Relaxed structures: I4/mmm Ba3In2O6(001) on Pbam PbZrO3(001)

4 cells of Ba3In2O6(001) on 1 of PbZrO3(001), with [1-10] along [100]; the film is strained by −0.5% and −0.8% in the plane and +0.6% along its normal. The learned potential PET-MAD placed the film on the substrate, for up to three pairs of terminations. DFT then relaxed up to 6 Å on each side of the interface, with the rest of the substrate held and the rest of the film rigid, and the same atoms of each slab alone.

The interface (36 Ba, 24 In, 144 O, 24 Pb and 24 Zr atoms), relaxed in r2SCAN+rVV10:
252
Lattice="5.8805 0 0 0 11.8044 0 0 0 69.12" pbc="T T F"
Pb 0.816 1.592 7.02
Pb 3.759 4.315 7.019
O 4.185 7.847 7.323
O 1.24 9.854 7.323
Pb 1.85 7.668 7.361
Pb 4.792 10.034 7.356
O 4.606 2.264 7.486
O 1.671 3.641 7.485
O 0.28 0.316 8.912
O 3.228 5.578 8.918
O 0.258 6.092 9.154
O 3.192 11.617 9.15
Zr 4.489 7.271 9.289
Zr 1.544 10.436 9.288
Zr 4.364 1.495 9.423
Zr 1.427 4.406 9.422
O 2.529 8.52 9.428
O 5.467 9.186 9.427
O 2.973 2.888 9.93
O 0.034 3.013 9.927
O 4.71 1.018 11.432
Pb 1.242 1.543 11.41
Pb 4.179 4.365 11.41
O 1.774 4.884 11.433
O 4.12 7.146 11.353
Pb 1.685 7.46 11.421
Pb 4.629 10.252 11.423
O 1.182 10.557 11.352
O 0.182 2.816 13.194
O 3.122 3.086 13.194
O 2.759 8.718 13.194
O 5.699 8.989 13.194
Zr 4.36 1.469 13.459
Zr 1.42 4.433 13.459
Zr 4.46 7.371 13.459
Zr 1.52 10.335 13.459
O 2.94 0 13.64
O 0 5.902 13.64
O 0 0 13.847
O 2.94 5.902 13.847
Pb 1.189 1.45 15.505
O 4.562 1.858 15.505
O 1.622 4.045 15.505
Pb 4.129 4.452 15.505
Pb 1.752 7.352 15.505
O 4.259 7.76 15.505
O 1.319 9.947 15.505
Pb 4.692 10.354 15.505
O 0 0 17.162
O 2.94 5.902 17.162
O 2.94 0 17.369
O 0 5.902 17.369
Zr 4.36 1.469 17.55
Zr 1.42 4.433 17.55
Zr 4.46 7.371 17.55
Zr 1.52 10.335 17.55
O 0.182 2.816 17.815
O 3.122 3.086 17.815
O 2.759 8.718 17.815
O 5.699 8.989 17.815
O 4.705 1.11 19.601
Pb 1.231 1.52 19.601
Pb 4.172 4.382 19.601
O 1.764 4.792 19.601
O 4.116 7.013 19.601
Pb 1.709 7.422 19.601
Pb 4.649 10.284 19.601
O 1.176 10.694 19.601
O 0.182 2.816 21.387
O 3.122 3.086 21.387
O 2.759 8.718 21.387
O 5.699 8.989 21.387
Zr 4.36 1.469 21.652
Zr 1.42 4.433 21.652
Zr 4.46 7.371 21.652
Zr 1.52 10.335 21.652
O 2.94 0 21.833
O 0 5.902 21.833
O 0 0 22.04
O 2.94 5.902 22.04
Pb 1.189 1.45 23.698
O 4.562 1.858 23.698
O 1.622 4.045 23.698
Pb 4.129 4.452 23.698
Pb 1.752 7.352 23.698
O 4.259 7.76 23.698
O 1.319 9.947 23.698
Pb 4.692 10.354 23.698
O 0 0 25.355
O 2.94 5.902 25.355
O 2.94 0.001 25.57
O 5.88 5.901 25.57
Zr 4.36 1.469 25.741
Zr 1.42 4.435 25.741
Zr 4.46 7.37 25.742
Zr 1.521 10.338 25.741
O 0.194 2.808 26.012
O 3.134 3.094 26.012
O 2.749 8.713 26.015
O 5.689 8.994 26.015
O 4.702 1.121 27.79
Pb 1.213 1.535 27.816
Pb 4.152 4.369 27.816
O 1.762 4.78 27.79
O 4.119 7.021 27.79
Pb 1.726 7.439 27.817
Pb 4.668 10.269 27.816
O 1.179 10.685 27.79
O 2.786 8.747 29.649
O 5.727 8.957 29.645
O 0.157 2.842 29.655
O 3.098 3.058 29.65
Zr 4.405 1.446 29.854
Zr 1.466 4.453 29.854
Zr 4.415 7.349 29.853
Zr 1.474 10.356 29.853
O 2.939 0 30.07
O 0 5.9 30.071
O 2.941 5.901 30.194
O 5.878 11.801 30.195
O 4.389 1.734 31.914
O 1.456 4.166 31.914
O 4.429 7.638 31.913
O 1.485 10.066 31.913
Ba 1.448 1.446 32.032
Ba 4.392 4.454 32.029
Ba 1.493 7.347 32.033
Ba 4.431 10.358 32.033
In 4.402 1.509 33.978
In 1.465 4.39 33.978
In 4.418 7.411 33.977
In 1.476 10.292 33.978
O 0.002 5.902 34.223
O 2.943 5.899 34.185
O 2.94 11.802 34.224
O 5.879 11.803 34.183
O 5.876 2.945 34.444
O 2.943 8.846 34.445
O 0.003 8.856 34.449
O 2.935 2.952 34.452
Ba 1.466 1.46 36.138
Ba 4.408 4.438 36.137
Ba 1.471 7.362 36.137
Ba 4.41 10.34 36.137
O 0 2.948 37.951
O 2.937 2.949 37.952
O 2.94 5.899 37.951
O 5.877 5.9 37.952
O 0 8.85 37.951
O 2.937 8.851 37.952
O 2.94 11.801 37.951
O 5.877 11.802 37.952
In 4.409 1.474 38.357
In 1.468 4.425 38.357
In 4.409 7.376 38.357
In 1.468 10.327 38.357
Ba 1.468 1.474 40.108
Ba 4.408 4.426 40.108
Ba 1.468 7.377 40.108
Ba 4.408 10.328 40.108
O 4.407 1.474 40.445
O 1.467 4.425 40.445
O 4.407 7.376 40.445
O 1.467 10.327 40.445
O 1.467 1.472 42.666
O 4.408 4.423 42.666
O 1.467 7.374 42.666
O 4.408 10.325 42.666
Ba 4.408 1.474 43.003
Ba 1.467 4.425 43.003
Ba 4.408 7.376 43.003
Ba 1.467 10.327 43.003
In 1.467 1.473 44.754
In 4.407 4.424 44.754
In 1.467 7.375 44.754
In 4.407 10.326 44.754
O 2.938 2.947 45.159
O 5.878 2.949 45.159
O 2.938 5.9 45.159
O 5.879 5.899 45.159
O 2.938 8.85 45.159
O 5.878 8.851 45.159
O 2.938 11.802 45.159
O 5.879 11.801 45.159
Ba 4.408 1.473 46.973
Ba 1.467 4.424 46.973
Ba 4.408 7.375 46.973
Ba 1.467 10.326 46.973
O 2.94 2.948 48.787
O 5.877 2.949 48.788
O 0 5.899 48.787
O 2.937 5.9 48.788
O 2.94 8.85 48.787
O 5.877 8.851 48.788
O 0 11.801 48.787
O 2.937 11.802 48.788
In 1.468 1.474 49.192
In 4.409 4.425 49.192
In 1.468 7.376 49.192
In 4.409 10.327 49.192
Ba 4.408 1.474 50.943
Ba 1.468 4.426 50.943
Ba 4.408 7.377 50.943
Ba 1.468 10.328 50.943
O 1.467 1.474 51.28
O 4.407 4.425 51.28
O 1.467 7.376 51.28
O 4.407 10.327 51.28
O 4.408 1.472 53.502
O 1.467 4.423 53.502
O 4.408 7.374 53.502
O 1.467 10.325 53.502
Ba 1.467 1.474 53.839
Ba 4.408 4.425 53.839
Ba 1.467 7.376 53.839
Ba 4.408 10.327 53.839
In 4.407 1.473 55.589
In 1.467 4.424 55.589
In 4.407 7.375 55.589
In 1.467 10.326 55.589
O 2.938 2.949 55.994
O 5.879 2.947 55.995
O 2.938 5.899 55.995
O 5.878 5.9 55.994
O 5.879 8.85 55.995
O 2.938 8.851 55.994
O 2.938 11.801 55.995
O 5.878 11.802 55.994
Ba 1.467 1.473 57.815
Ba 4.407 4.424 57.815
Ba 1.467 7.375 57.815
Ba 4.407 10.326 57.815
O 2.941 -0.001 59.632
O 2.937 2.949 59.63
O 0.001 2.95 59.632
O 2.941 5.902 59.632
O 5.878 5.9 59.63
O 0.001 8.853 59.632
O 2.937 8.851 59.63
O 5.878 11.802 59.63
In 4.411 1.476 60.04
In 1.471 4.427 60.04
In 4.411 7.378 60.04
In 1.471 10.329 60.04
Ba 1.473 1.473 61.786
Ba 4.413 4.425 61.786
Ba 1.473 7.376 61.786
Ba 4.413 10.327 61.786
O 4.41 1.479 62.103
O 1.47 4.431 62.103
O 4.41 7.382 62.103
O 1.47 10.333 62.103

The strained slab of I4/mmm Ba3In2O6(001) alone (36 Ba, 24 In and 72 O atoms), relaxed in r2SCAN+rVV10:
132
Lattice="5.8805 0 0 0 11.8044 0 0 0 44.8" pbc="T T F"
O 4.52 1.604 7.292
O 1.346 4.282 7.289
O 4.538 7.514 7.288
O 1.354 10.194 7.292
Ba 1.421 1.526 7.602
Ba 4.459 4.363 7.6
Ba 1.418 7.434 7.6
Ba 4.459 10.271 7.602
In 4.409 1.473 9.345
In 1.467 4.421 9.341
In 4.412 7.375 9.341
In 1.468 10.323 9.345
O 2.941 5.898 9.677
O 5.879 5.898 9.743
O 2.939 8.847 9.749
O 2.939 11.8 9.689
O 5.878 11.8 9.74
O 2.936 2.946 9.751
O 5.878 2.947 9.811
O 0 8.85 9.812
Ba 1.469 1.47 11.567
Ba 4.406 4.423 11.566
Ba 1.47 7.371 11.566
Ba 4.407 10.325 11.567
O 2.935 2.946 13.379
O 5.879 2.945 13.378
O 2.938 5.896 13.378
O 5.876 5.897 13.379
O 2.935 8.848 13.379
O 5.879 8.847 13.378
O 2.938 11.798 13.378
O 5.876 11.799 13.379
In 4.407 1.47 13.783
In 1.466 4.422 13.783
In 4.407 7.373 13.783
In 1.466 10.324 13.783
Ba 1.466 1.471 15.534
Ba 4.406 4.422 15.534
Ba 1.466 7.373 15.534
Ba 4.406 10.325 15.534
O 4.405 1.471 15.871
O 1.465 4.422 15.871
O 4.405 7.373 15.871
O 1.465 10.324 15.871
O 1.466 1.468 18.093
O 4.406 4.42 18.093
O 1.466 7.371 18.093
O 4.406 10.322 18.093
Ba 4.406 1.471 18.43
Ba 1.466 4.422 18.43
Ba 4.406 7.373 18.43
Ba 1.466 10.324 18.43
In 1.465 1.47 20.18
In 4.406 4.421 20.18
In 1.465 7.372 20.18
In 4.406 10.323 20.18
O 2.937 2.944 20.586
O 5.876 2.946 20.585
O 2.936 5.897 20.585
O 5.877 5.895 20.586
O 2.937 8.847 20.586
O 5.876 8.848 20.585
O 2.936 11.799 20.585
O 5.877 11.798 20.586
Ba 4.406 1.47 22.399
Ba 1.466 4.421 22.399
Ba 4.406 7.372 22.399
Ba 1.466 10.323 22.399
O 2.938 2.945 24.213
O 5.876 2.946 24.214
O 2.935 5.897 24.214
O 5.879 5.896 24.213
O 2.938 8.847 24.213
O 5.876 8.848 24.214
O 2.935 11.799 24.214
O 5.879 11.798 24.213
In 1.466 1.47 24.619
In 4.407 4.422 24.619
In 1.466 7.373 24.619
In 4.407 10.324 24.619
Ba 4.406 1.471 26.37
Ba 1.466 4.422 26.37
Ba 4.406 7.373 26.37
Ba 1.466 10.325 26.37
O 1.465 1.471 26.707
O 4.405 4.422 26.707
O 1.465 7.373 26.707
O 4.405 10.324 26.707
O 4.406 1.468 28.928
O 1.466 4.42 28.928
O 4.406 7.371 28.928
O 1.466 10.322 28.928
Ba 1.466 1.471 29.265
Ba 4.406 4.422 29.265
Ba 1.466 7.373 29.265
Ba 4.406 10.324 29.265
In 4.406 1.47 31.016
In 1.465 4.421 31.016
In 4.406 7.372 31.016
In 1.465 10.323 31.016
O 2.936 2.946 31.421
O 5.877 2.944 31.421
O 2.937 5.895 31.421
O 5.876 5.897 31.421
O 2.936 8.848 31.421
O 5.877 8.847 31.421
O 2.937 11.798 31.421
O 5.876 11.799 31.421
Ba 1.465 1.47 33.241
Ba 4.405 4.421 33.241
Ba 1.465 7.372 33.241
Ba 4.405 10.323 33.241
O 2.936 2.945 35.056
O 5.879 2.947 35.059
O 2.939 5.898 35.059
O 5.876 5.896 35.056
O 2.936 8.848 35.056
O 5.879 8.85 35.059
O 2.939 11.801 35.059
O 5.876 11.799 35.056
In 4.41 1.473 35.466
In 1.469 4.424 35.466
In 4.41 7.375 35.466
In 1.469 10.326 35.466
Ba 1.471 1.47 37.213
Ba 4.411 4.421 37.213
Ba 1.471 7.373 37.213
Ba 4.411 10.324 37.213
O 4.408 1.476 37.529
O 1.468 4.427 37.529
O 4.408 7.378 37.529
O 1.468 10.33 37.529

The interface (36 Ba, 24 In, 144 O, 24 Pb and 24 Zr atoms), relaxed in r2SCAN+rVV10:
252
Lattice="5.8805 0 0 0 11.8044 0 0 0 69.12" pbc="T T F"
Pb 1.123 1.361 7.128
Pb 4.069 4.543 7.136
Pb 1.805 7.257 7.143
Pb 4.75 10.448 7.143
O 4.814 0.945 7.266
O 1.878 4.953 7.267
O 3.997 6.843 7.269
O 1.06 10.867 7.268
O 0.334 2.697 8.948
O 3.272 3.201 8.947
O 2.614 8.608 8.948
O 5.556 9.095 8.943
Zr 4.384 1.483 9.233
Zr 1.443 4.419 9.234
Zr 4.435 7.383 9.233
Zr 1.496 10.324 9.233
O 5.875 5.896 9.301
O 2.944 11.802 9.304
O 2.935 5.903 9.771
O 5.878 11.8 9.773
Pb 1.174 1.439 11.308
O 4.551 1.85 11.296
O 1.608 4.05 11.296
Pb 4.113 4.468 11.309
Pb 1.763 7.347 11.31
O 4.275 7.749 11.295
O 1.337 9.956 11.296
Pb 4.701 10.369 11.31
O 0 0 12.96
O 2.94 5.902 12.96
O 2.94 0 13.167
O 0 5.902 13.167
Zr 4.36 1.469 13.347
Zr 1.42 4.433 13.347
Zr 4.46 7.371 13.347
Zr 1.52 10.335 13.347
O 0.182 2.816 13.613
O 3.122 3.086 13.613
O 2.759 8.718 13.613
O 5.699 8.989 13.613
O 4.705 1.11 15.399
Pb 1.231 1.52 15.399
Pb 4.172 4.382 15.399
O 1.764 4.792 15.399
O 4.116 7.013 15.399
Pb 1.709 7.422 15.399
Pb 4.649 10.284 15.399
O 1.176 10.694 15.399
O 0.182 2.816 17.185
O 3.122 3.086 17.185
O 2.759 8.718 17.185
O 5.699 8.989 17.185
Zr 4.36 1.469 17.45
Zr 1.42 4.433 17.45
Zr 4.46 7.371 17.45
Zr 1.52 10.335 17.45
O 2.94 0 17.63
O 0 5.902 17.63
O 0 0 17.837
O 2.94 5.902 17.837
Pb 1.189 1.45 19.495
O 4.562 1.858 19.495
O 1.622 4.045 19.495
Pb 4.129 4.452 19.495
Pb 1.752 7.352 19.495
O 4.259 7.76 19.495
O 1.319 9.947 19.495
Pb 4.692 10.354 19.495
O 0 0 21.153
O 2.94 5.902 21.153
O 2.94 0 21.36
O 0 5.902 21.36
Zr 4.36 1.469 21.54
Zr 1.42 4.433 21.54
Zr 4.46 7.371 21.54
Zr 1.52 10.335 21.54
O 0.182 2.816 21.806
O 3.122 3.086 21.806
O 2.759 8.718 21.806
O 5.699 8.989 21.806
O 4.705 1.11 23.592
Pb 1.231 1.52 23.592
Pb 4.172 4.382 23.592
O 1.764 4.792 23.592
O 4.116 7.013 23.592
Pb 1.709 7.422 23.592
Pb 4.649 10.284 23.592
O 1.176 10.694 23.592
O 0.202 2.795 25.389
O 3.139 3.101 25.384
O 2.746 8.716 25.39
O 5.689 8.984 25.383
Zr 4.359 1.47 25.638
Zr 1.42 4.434 25.639
Zr 4.46 7.363 25.642
Zr 1.518 10.346 25.643
O 2.928 0.012 25.814
O 5.862 5.882 25.816
O 2.918 5.912 26.043
O 5.854 11.783 26.041
Pb 1.169 1.494 27.741
O 4.555 1.849 27.683
O 1.611 4.043 27.682
Pb 4.115 4.434 27.741
Pb 1.767 7.358 27.666
O 4.25 7.735 27.685
O 1.31 9.967 27.685
Pb 4.702 10.366 27.669
O 2.843 5.979 29.462
O 5.777 11.715 29.467
O 2.831 0.103 29.656
Zr 4.362 1.492 29.747
Zr 1.423 4.412 29.746
O 5.765 5.79 29.652
Zr 4.45 7.399 29.744
Zr 1.508 10.31 29.744
O 0.168 2.786 29.955
O 3.102 3.106 29.965
O 0.004 8.827 30.028
O 2.941 8.871 30.024
O 4.453 1.262 31.811
O 1.503 4.64 31.81
O 4.343 7.124 31.811
O 1.404 10.58 31.811
Ba 1.489 1.5 31.939
Ba 4.428 4.405 31.94
Ba 1.489 7.408 31.917
Ba 4.43 10.304 31.914
In 4.426 1.445 33.88
In 1.484 4.459 33.88
In 4.409 7.346 33.872
In 1.469 10.362 33.872
O 2.953 2.948 34.116
O 0.014 2.956 34.121
O 2.933 8.852 34.104
O 5.873 8.854 34.105
O 0.009 5.905 34.315
O 2.95 11.802 34.314
O 0.01 0.004 34.353
O 2.95 5.898 34.351
Ba 1.482 1.488 36.035
Ba 4.422 4.415 36.034
Ba 1.472 7.392 36.029
Ba 4.413 10.316 36.029
O 0.006 0.001 37.847
O 2.949 0 37.846
O 0.009 2.951 37.846
O 2.946 2.952 37.847
O 0.006 5.903 37.847
O 2.949 5.902 37.846
O 0.009 8.853 37.846
O 2.946 8.854 37.847
In 4.418 1.477 38.252
In 1.477 4.428 38.252
In 4.418 7.379 38.252
In 1.477 10.33 38.252
Ba 1.476 1.478 40.003
Ba 4.417 4.429 40.003
Ba 1.476 7.38 40.003
Ba 4.417 10.331 40.003
O 4.416 1.477 40.34
O 1.476 4.428 40.34
O 4.416 7.379 40.34
O 1.476 10.33 40.34
O 1.476 1.475 42.561
O 4.417 4.426 42.561
O 1.476 7.377 42.561
O 4.417 10.328 42.561
Ba 4.417 1.477 42.898
Ba 1.476 4.428 42.898
Ba 4.417 7.379 42.898
Ba 1.476 10.33 42.898
In 1.476 1.476 44.649
In 4.416 4.427 44.649
In 1.476 7.378 44.649
In 4.416 10.329 44.649
O 0.007 -0.001 45.054
O 2.947 0.001 45.054
O 0.007 2.952 45.054
O 2.947 2.95 45.054
O 0.007 5.902 45.054
O 2.947 5.903 45.054
O 0.007 8.854 45.054
O 2.947 8.853 45.054
Ba 4.417 1.476 46.868
Ba 1.476 4.427 46.868
Ba 4.417 7.378 46.868
Ba 1.476 10.329 46.868
O 0.009 0 48.682
O 2.946 0.001 48.683
O 0.006 2.952 48.683
O 2.949 2.951 48.682
O 0.009 5.902 48.682
O 2.946 5.903 48.683
O 0.006 8.854 48.683
O 2.949 8.853 48.682
In 1.477 1.477 49.087
In 4.418 4.428 49.087
In 1.477 7.379 49.087
In 4.418 10.33 49.087
Ba 4.417 1.478 50.838
Ba 1.476 4.429 50.838
Ba 4.417 7.38 50.838
Ba 1.476 10.331 50.838
O 1.476 1.477 51.175
O 4.416 4.428 51.175
O 1.476 7.379 51.175
O 4.416 10.33 51.175
O 4.417 1.475 53.397
O 1.476 4.426 53.397
O 4.417 7.377 53.397
O 1.476 10.328 53.397
Ba 1.476 1.477 53.734
Ba 4.417 4.428 53.734
Ba 1.476 7.379 53.734
Ba 4.417 10.33 53.734
In 4.416 1.476 55.484
In 1.476 4.427 55.484
In 4.416 7.378 55.484
In 1.476 10.329 55.484
O 0.007 0.001 55.889
O 2.947 -0.001 55.89
O 0.007 2.95 55.89
O 2.947 2.952 55.889
O 0.007 5.903 55.889
O 2.947 5.902 55.89
O 0.007 8.853 55.89
O 2.947 8.854 55.889
Ba 1.476 1.476 57.71
Ba 4.416 4.427 57.71
Ba 1.476 7.378 57.71
Ba 4.416 10.329 57.71
O 0.006 0.001 59.525
O 2.95 0.003 59.527
O 0.01 2.954 59.527
O 2.946 2.952 59.525
O 0.006 5.903 59.525
O 2.95 5.905 59.527
O 0.01 8.856 59.527
O 2.946 8.854 59.525
In 4.42 1.479 59.935
In 1.48 4.43 59.935
In 4.42 7.381 59.935
In 1.48 10.332 59.935
Ba 1.482 1.476 61.681
Ba 4.422 4.428 61.681
Ba 1.482 7.379 61.681
Ba 4.422 10.33 61.681
O 4.419 1.483 61.998
O 1.479 4.434 61.998
O 4.419 7.385 61.998
O 1.479 10.336 61.998

The interface (36 Ba, 24 In, 144 O, 24 Pb and 24 Zr atoms), relaxed in r2SCAN+rVV10:
252
Lattice="5.8805 0 0 0 11.8044 0 0 0 69.12" pbc="T T F"
O 0.055 2.835 6.921
O 2.994 3.064 6.923
O 2.888 8.742 6.919
O 5.832 8.959 6.909
O 2.938 0.002 7.196
Zr 4.312 1.585 7.223
Zr 1.372 4.317 7.225
O 5.872 5.895 7.201
Zr 4.505 7.492 7.223
Zr 1.564 10.216 7.226
O 2.937 5.903 7.506
O 0.001 11.802 7.506
Pb 1.255 1.322 9.021
Pb 4.201 4.589 9.018
Pb 1.68 7.224 9.03
Pb 4.617 10.495 9.037
O 4.401 1.775 9.163
O 1.453 4.12 9.164
O 4.426 7.681 9.163
O 1.484 10.019 9.165
O 0.002 0 10.76
O 2.937 5.905 10.757
O 5.878 5.901 11.099
O 2.945 11.802 11.096
Zr 4.368 1.481 11.239
Zr 1.427 4.426 11.238
Zr 4.452 7.381 11.238
Zr 1.513 10.328 11.239
O 0.182 2.816 11.496
O 3.122 3.086 11.496
O 2.759 8.718 11.496
O 5.699 8.989 11.496
O 4.705 1.11 13.282
Pb 1.231 1.52 13.282
Pb 4.172 4.382 13.282
O 1.764 4.792 13.282
O 4.116 7.013 13.282
Pb 1.709 7.422 13.282
Pb 4.649 10.284 13.282
O 1.176 10.694 13.282
O 0.182 2.816 15.068
O 3.122 3.086 15.068
O 2.759 8.718 15.068
O 5.699 8.989 15.068
Zr 4.36 1.469 15.333
Zr 1.42 4.433 15.333
Zr 4.46 7.371 15.333
Zr 1.52 10.335 15.333
O 2.94 0 15.513
O 0 5.902 15.513
O 0 0 15.72
O 2.94 5.902 15.72
Pb 1.189 1.45 17.378
O 4.562 1.858 17.378
O 1.622 4.045 17.378
Pb 4.129 4.452 17.378
Pb 1.752 7.352 17.378
O 4.259 7.76 17.378
O 1.319 9.947 17.378
Pb 4.692 10.354 17.378
O 0 0 19.036
O 2.94 5.902 19.036
O 2.94 0 19.243
O 0 5.902 19.243
Zr 4.36 1.469 19.424
Zr 1.42 4.433 19.424
Zr 4.46 7.371 19.424
Zr 1.52 10.335 19.424
O 0.182 2.816 19.689
O 3.122 3.086 19.689
O 2.759 8.718 19.689
O 5.699 8.989 19.689
O 4.705 1.11 21.475
Pb 1.231 1.52 21.475
Pb 4.172 4.382 21.475
O 1.764 4.792 21.475
O 4.116 7.013 21.475
Pb 1.709 7.422 21.475
Pb 4.649 10.284 21.475
O 1.176 10.694 21.475
O 0.182 2.816 23.261
O 3.122 3.086 23.261
O 2.759 8.718 23.261
O 5.699 8.989 23.261
Zr 4.36 1.469 23.526
Zr 1.42 4.433 23.526
Zr 4.46 7.371 23.526
Zr 1.52 10.335 23.526
O 2.94 0 23.706
O 0 5.902 23.706
O 0 0 23.913
O 2.94 5.902 23.913
Pb 1.161 1.446 25.573
O 4.557 1.823 25.574
O 1.615 4.079 25.575
Pb 4.101 4.46 25.573
Pb 1.78 7.352 25.575
O 4.264 7.725 25.574
O 1.326 9.98 25.574
Pb 4.72 10.36 25.575
O 0.002 0 27.237
O 2.941 5.901 27.238
Zr 4.363 1.513 27.633
Zr 1.423 4.392 27.634
O 0.001 5.904 27.584
Zr 4.457 7.415 27.634
Zr 1.517 10.294 27.634
O 2.944 11.802 27.582
O 0.17 2.813 27.82
O 3.108 3.088 27.82
O 2.768 8.712 27.816
O 5.71 8.993 27.817
Pb 1.269 1.306 29.571
Pb 4.21 4.6 29.571
Pb 1.669 7.208 29.571
Pb 4.609 10.502 29.571
O 4.801 1.082 29.692
O 1.86 4.821 29.693
O 4.019 6.987 29.692
O 1.08 10.721 29.692
O 1.374 1.515 31.989
O 4.33 4.399 31.989
O 1.553 7.416 31.989
O 4.494 10.3 31.989
Ba 4.395 1.487 32.254
Ba 1.452 4.422 32.253
Ba 4.426 7.389 32.254
Ba 1.485 10.323 32.253
In 1.446 1.482 34.068
In 4.388 4.428 34.069
In 1.491 7.384 34.069
In 4.431 10.331 34.069
O 2.937 0.004 34.376
O 5.88 5.906 34.38
O 5.878 0.005 34.491
O 2.907 2.955 34.458
O 5.846 2.955 34.466
O 2.94 5.906 34.49
O 0.032 8.859 34.461
O 2.973 8.856 34.463
Ba 4.396 1.48 36.259
Ba 1.457 4.432 36.259
Ba 4.42 7.382 36.259
Ba 1.479 10.334 36.259
O 2.937 0.005 38.071
O 5.88 0.004 38.07
O 2.94 2.955 38.07
O 5.877 2.956 38.071
O 2.937 5.907 38.071
O 5.88 5.906 38.07
O 2.94 8.857 38.07
O 5.877 8.858 38.071
In 1.468 1.481 38.476
In 4.408 4.432 38.476
In 1.468 7.383 38.476
In 4.408 10.334 38.476
Ba 4.407 1.482 40.227
Ba 1.467 4.433 40.227
Ba 4.407 7.384 40.227
Ba 1.467 10.335 40.227
O 1.466 1.481 40.564
O 4.407 4.432 40.564
O 1.466 7.383 40.564
O 4.407 10.334 40.564
O 4.407 1.479 42.785
O 1.467 4.43 42.785
O 4.407 7.381 42.785
O 1.467 10.332 42.785
Ba 1.467 1.481 43.122
Ba 4.407 4.432 43.122
Ba 1.467 7.383 43.122
Ba 4.407 10.335 43.122
In 4.407 1.48 44.873
In 1.467 4.431 44.873
In 4.407 7.382 44.873
In 1.467 10.333 44.873
O 2.938 0.004 45.278
O 5.878 0.005 45.278
O 2.937 2.957 45.278
O 5.878 2.955 45.278
O 2.938 5.906 45.278
O 5.878 5.908 45.278
O 2.937 8.859 45.278
O 5.878 8.857 45.278
Ba 1.467 1.48 47.092
Ba 4.407 4.432 47.092
Ba 1.467 7.383 47.092
Ba 4.407 10.334 47.092
O 2.94 0.004 48.906
O 5.877 0.005 48.907
O 2.937 2.956 48.907
O 5.88 2.955 48.906
O 2.94 5.906 48.906
O 5.877 5.907 48.907
O 2.937 8.858 48.907
O 5.88 8.857 48.906
In 4.408 1.481 49.311
In 1.468 4.432 49.311
In 4.408 7.383 49.311
In 1.468 10.334 49.311
Ba 1.467 1.482 51.062
Ba 4.407 4.433 51.062
Ba 1.467 7.384 51.062
Ba 4.407 10.335 51.062
O 4.407 1.481 51.399
O 1.466 4.432 51.399
O 4.407 7.383 51.399
O 1.466 10.334 51.399
O 1.467 1.479 53.621
O 4.407 4.43 53.621
O 1.467 7.381 53.621
O 4.407 10.332 53.621
Ba 4.407 1.481 53.958
Ba 1.467 4.432 53.958
Ba 4.407 7.383 53.958
Ba 1.467 10.335 53.958
In 1.467 1.48 55.708
In 4.407 4.431 55.708
In 1.467 7.382 55.708
In 4.407 10.333 55.708
O 2.937 0.005 56.113
O 5.878 0.004 56.114
O 2.938 2.955 56.114
O 5.878 2.957 56.113
O 2.937 5.908 56.113
O 5.878 5.906 56.114
O 2.938 8.857 56.114
O 5.878 8.859 56.113
Ba 4.406 1.48 57.934
Ba 1.466 4.431 57.934
Ba 4.406 7.382 57.934
Ba 1.466 10.333 57.934
O 2.937 0.005 59.749
O 5.877 2.956 59.749
O 2.937 5.907 59.749
O 5.877 8.858 59.749
O 0 0.007 59.751
O 2.94 2.958 59.751
O 0 5.909 59.751
O 2.94 8.86 59.751
In 1.47 1.483 60.159
In 4.411 4.434 60.159
In 1.47 7.385 60.159
In 4.411 10.336 60.159
Ba 4.412 1.481 61.905
Ba 1.472 4.432 61.905
Ba 4.412 7.383 61.905
Ba 1.472 10.334 61.905
O 1.469 1.487 62.222
O 4.41 4.438 62.222
O 1.469 7.389 62.222
O 4.41 10.34 62.222
